Relaxed structures from a DFT study of the aqueous cleavage of the B-F bond of [B(OH)F2-F]⁻ by acid hydrolysis with H3O⁺; 3 further explicit waters

They can include metastable forms and fragments. Learned potentials proposed many of the starting structures.

The reactants' complex (1 B, 3 F, 10 H and 5 O atoms, singlet), relaxed in B3LYP-D4 in a continuum of water:
19
pbc="F F F"
O 1.394 0.833 -0.12
B 1.215 1.386 1.258
F 1.07 2.77 1.151
F 2.337 1.04 2.01
F 0.056 0.832 1.859
O 1.627 -1.687 -0.227
O -0.555 1.331 -1.713
O -0.952 -2.43 -0.477
O -2.04 0.028 0.175
H 1.518 -0.198 -0.168
H -1.481 0.337 0.915
H 2.11 -1.976 -1.016
H 0.697 -2.029 -0.336
H 0.647 1.084 -0.779
H -0.759 2.276 -1.796
H -1.223 -3.095 0.174
H -1.431 -1.607 -0.22
H -2.958 0.153 0.461
H -1.274 0.953 -1.151

The products' complex (1 B, 3 F, 10 H and 5 O atoms, singlet), relaxed in B3LYP-D4 in a continuum of water:
19
pbc="F F F"
O 1.411 -0.221 -0.166
B 0.636 -1.434 0.006
F 0.808 -1.981 1.286
F 0.979 -2.347 -0.996
F 1.228 0.87 -2.301
O 0.862 1.627 1.798
O -1.335 -0.115 -2.454
O -0.862 -1.175 -0.139
O -1.655 0.52 1.62
H 1.327 0.409 -1.382
H 1.366 1.551 2.625
H -1.102 -0.79 -1.053
H 0.947 2.558 1.533
H -1.45 -0.773 -3.158
H -0.456 0.291 -2.617
H -1.225 -0.532 0.574
H 1.261 0.442 0.55
H -0.804 0.981 1.817
H -1.936 0.12 2.458

An intermediate (1 B, 3 F, 10 H and 5 O atoms, singlet), relaxed in B3LYP-D4 in a continuum of water:
19
pbc="F F F"
O -0.835 -0.097 2.018
B 0.21 0.643 2.392
F 0.083 1.529 3.393
F 1.459 0.458 1.925
F -0.091 2.517 0.743
O 1.864 -0.681 -1.075
O -0.42 -1.767 -0.008
O 0.069 1.411 -1.394
O -2.093 -0.243 -1.607
H -0.661 -0.755 1.286
H 2.581 -0.543 -0.436
H 2.292 -1.047 -1.866
H 0.775 0.726 -1.321
H 0.453 -1.526 -0.402
H -0.39 -2.719 0.17
H -0.024 2.052 -0.169
H -0.766 0.889 -1.521
H -2.856 0.063 -1.092
H -1.65 -0.91 -1.036
